Relaxed crystal structures

KNa2CuO2 (Pnnm), relaxed in r2SCAN:
{"group": "Pnnm", "cell": {"a": 4.5, "b": 10.371, "c": 4.159}, "sites": [["K", "2a", 0, 0, 0], ["Na", "4g", 0.3545, 0.2536, 0], ["Cu", "2c", 0, 0.5, 0], ["O", "4g", 0.1767, 0.6546, 0]]}

Na2GeO2Te (Cmc21), relaxed in r2SCAN:
{"group": "Cmc2_1", "cell": {"a": 10.66, "b": 6.798, "c": 6.516}, "sites": [["Na", "8b", 0.2157, 0.5991, 0.565], ["Ge", "4a", 0, 0.2164, 0.4433], ["Te", "4a", 0, 0.161, 0.849], ["O", "8b", 0.1427, 0.3234, 0.3885]]}

Na2GeO2Te (P21), relaxed in r2SCAN:
{"group": "P2_1", "cell": {"a": 6.435, "b": 5.034, "c": 8.333, "beta": 105.48}, "sites": [["Ge", "2a", 0.9631, 0.563, 0.1102], ["O", "2a", 0.9553, 0.911, 0.0574], ["O", "2a", 0.7015, 0.4914, 0.1162], ["Te", "2a", 0.2519, 0.4878, 0.3782], ["Na", "2a", 0.3815, 0.5298, 0.9127], ["Na", "2a", 0.7516, 0.4868, 0.4068]]}

Na2GeO2Te (Cc), relaxed in r2SCAN:
{"group": "Cc", "cell": {"a": 13.315, "b": 6.836, "c": 5.566, "beta": 90.15}, "sites": [["Ge", "4a", 0, 0.1375, 0.563], ["O", "4a", 0.9704, 0.0714, 0.8727], ["O", "4a", 0.9144, 0.3177, 0.4921], ["Te", "4a", 0.1775, 0.2556, 0.5144], ["Na", "4a", 0.9274, 0.6397, 0.5758], ["Na", "4a", 0.7479, 0.273, 0.5158]]}

Na2SiO2Te (P21), relaxed in r2SCAN:
{"group": "P2_1", "cell": {"a": 6.238, "b": 4.899, "c": 8.258, "beta": 103.67}, "sites": [["Si", "2a", 0.9556, 0.563, 0.0994], ["O", "2a", 0.9607, 0.8884, 0.0452], ["O", "2a", 0.7106, 0.494, 0.1143], ["Te", "2a", 0.2432, 0.4953, 0.3608], ["Na", "2a", 0.3905, 0.5213, 0.9008], ["Na", "2a", 0.7541, 0.4937, 0.4119]]}
